Relaxed structures: In0.1875Al0.0625Ga0.75As/Al0.375Ga0.625As0.125P0.875 on GaAs(001)

Each layer is strained to the substrate's lattice, and an alloy is one quasirandom cell.

A superlattice of the two layers (Al10As28Ga33In5P20), relaxed in r2SCAN:
96
Lattice="7.9917 0 0 0 7.9917 0 0 0 33.3428" pbc="T T T"
In 0.036 0.013 0.75
Ga 3.959 0.019 0.74
Ga 0.039 3.977 0.725
Ga 3.969 3.979 0.7
As 5.982 3.91 2.067
As 5.895 0.098 2.191
As 2.025 3.993 2.184
As 2.095 7.989 2.309
Ga 5.95 2.042 3.63
In 5.961 5.962 3.639
Ga 2.035 2.031 3.656
Ga 2.049 5.956 3.661
As 7.982 2.097 5.001
As 3.999 2.017 5.128
As 0.097 5.896 5.092
As 3.917 5.989 5.215
In 0.009 0.023 6.559
Ga 3.98 0.023 6.586
Al 0.013 3.976 6.556
Ga 3.983 3.983 6.578
As 2.005 3.979 7.99
As 5.985 3.994 7.97
As 2.082 0.01 8.102
As 5.904 0.001 8.081
Ga 2.031 2.031 9.446
Ga 5.953 2.032 9.441
Ga 2.033 5.955 9.445
Ga 5.956 5.957 9.441
As 0.006 2.085 10.78
As 7.989 5.902 10.8
As 3.982 2.018 10.901
As 3.997 5.975 10.921
In 0.016 0.01 12.307
Ga 3.982 0.015 12.317
Ga 0.016 3.979 12.296
Ga 3.988 3.983 12.341
As 6.008 3.913 13.703
As 5.902 0.094 13.787
As 1.993 3.995 13.764
As 2.09 7.986 13.848
Ga 2.011 2.016 15.215
Ga 5.979 2.026 15.243
Ga 2.019 5.97 15.224
In 5.986 5.975 15.258
As 0.017 1.997 16.639
As 3.977 2.02 16.671
As 0.118 5.994 16.734
As 3.89 5.98 16.765
Al 0.069 0.02 18.093
Al 3.927 0.024 18.103
Al 0.07 3.974 18.092
Ga 3.929 3.977 18.131
As 5.997 0.005 19.425
As 6.003 3.992 19.439
P 1.995 0.026 19.482
P 1.99 3.973 19.493
Ga 1.996 2 20.83
Ga 5.996 1.998 20.847
Ga 1.996 5.993 20.787
Ga 5.995 5.995 20.836
P 3.994 1.998 22.142
P 0.009 5.994 22.13
P 3.987 5.994 22.123
P 0.002 1.997 22.151
Ga 0.002 4.002 23.444
Ga 3.993 4.002 23.443
Al 0.001 7.985 23.445
Ga 3.993 7.987 23.443
P 1.997 7.99 24.746
P 1.998 3.997 24.753
P 5.993 3.997 24.761
P 5.993 7.989 24.754
Al 1.998 1.995 26.053
Al 5.993 1.995 26.073
Ga 1.998 5.995 26.05
Ga 5.993 5.994 26.07
P 0.012 1.995 27.378
P 3.982 1.99 27.366
P 0.012 5.995 27.382
P 3.983 6.001 27.369
Al 0.044 3.998 28.682
Ga 3.951 4 28.658
Al 0.044 7.988 28.695
Al 3.952 7.99 28.694
P 2.016 4.005 30.014
As 5.975 3.999 30.026
P 1.998 7.981 30.047
As 5.995 7.987 30.058
Ga 2.013 2.015 31.333
Ga 5.975 2.013 31.441
Ga 2.016 5.976 31.372
Ga 5.977 5.977 31.452
P 3.955 1.991 32.723
P 0.037 2.091 32.653
P 0.021 5.898 32.691
P 3.975 6.001 32.761
